Relaxed crystal structures

PdBr2 (C2/m), relaxed in r2SCAN+rVV10:
{"group": "C2/m", "cell": {"a": 11.75, "b": 3.552, "c": 3.876, "beta": 97.75}, "sites": [["Pd", "2a", 0, 0, 0], ["Br", "4i", 0.1343, 0.5, 0.2145]]}

Pd3BrCl5 (P-1), relaxed in r2SCAN+rVV10:
{"group": "P-1", "cell": {"a": 4.998, "b": 15.106, "c": 7.372, "alpha": 52.68, "beta": 106.73, "gamma": 94.56}, "sites": [["Pd", "2i", 0.2566, 0.0879, 0.0003], ["Pd", "2i", 0.751, 0.2534, 0.0002], ["Pd", "2i", 0.2506, 0.4177, -0.0001], ["Br", "2i", 0.1812, 0.8941, 0.2773], ["Cl", "2i", 0.6757, 0.0696, 0.2676], ["Cl", "2i", 0.6714, 0.726, 0.2648], ["Cl", "2i", 0.1714, 0.2343, 0.2652], ["Cl", "2i", 0.1698, 0.5632, 0.2654], ["Cl", "2i", 0.6699, 0.3991, 0.2659]]}

PdBrCl (P-1), relaxed in r2SCAN:
{"group": "P-1", "cell": {"a": 4.099, "b": 6.928, "c": 6.908, "alpha": 92.09, "beta": 109.55, "gamma": 63.45}, "sites": [["Pd", "1a", 0, 0, 0], ["Pd", "1c", 0, 0.5, 0], ["Cl", "2i", 0.1364, 0.2225, 0.2377], ["Br", "2i", 0.1474, 0.7208, 0.2687]]}

Pd2BrCl3 (P-1), relaxed in r2SCAN+rVV10:
{"group": "P-1", "cell": {"a": 6.172, "b": 7.637, "c": 7.4, "alpha": 60.62, "beta": 78.34, "gamma": 97.33}, "sites": [["Pd", "2i", 0.2592, 0.1302, -0.0012], ["Pd", "2i", 0.753, 0.3778, -0.0017], ["Br", "2i", 0.9086, 0.8699, 0.2717], ["Cl", "2i", 0.4189, 0.1299, 0.2581], ["Cl", "2i", 0.4046, 0.6201, 0.2617], ["Cl", "2i", 0.9098, 0.3756, 0.2586]]}

Pd3BrCl5 (P-1), relaxed in r2SCAN+rVV10:
{"group": "P-1", "cell": {"a": 6.144, "b": 11.403, "c": 7.369, "alpha": 60.64, "beta": 78.25, "gamma": 97.32}, "sites": [["Pd", "2i", 0.2602, 0.0874, -0.0016], ["Pd", "2i", 0.755, 0.2539, -0.0026], ["Pd", "2i", 0.2512, 0.418, -0.0005], ["Br", "2i", 0.9083, 0.9123, 0.273], ["Cl", "2i", 0.42, 0.0868, 0.2589], ["Cl", "2i", 0.4032, 0.7441, 0.2638], ["Cl", "2i", 0.9124, 0.2531, 0.2581], ["Cl", "2i", 0.908, 0.5795, 0.2613], ["Cl", "2i", 0.4108, 0.417, 0.2595]]}
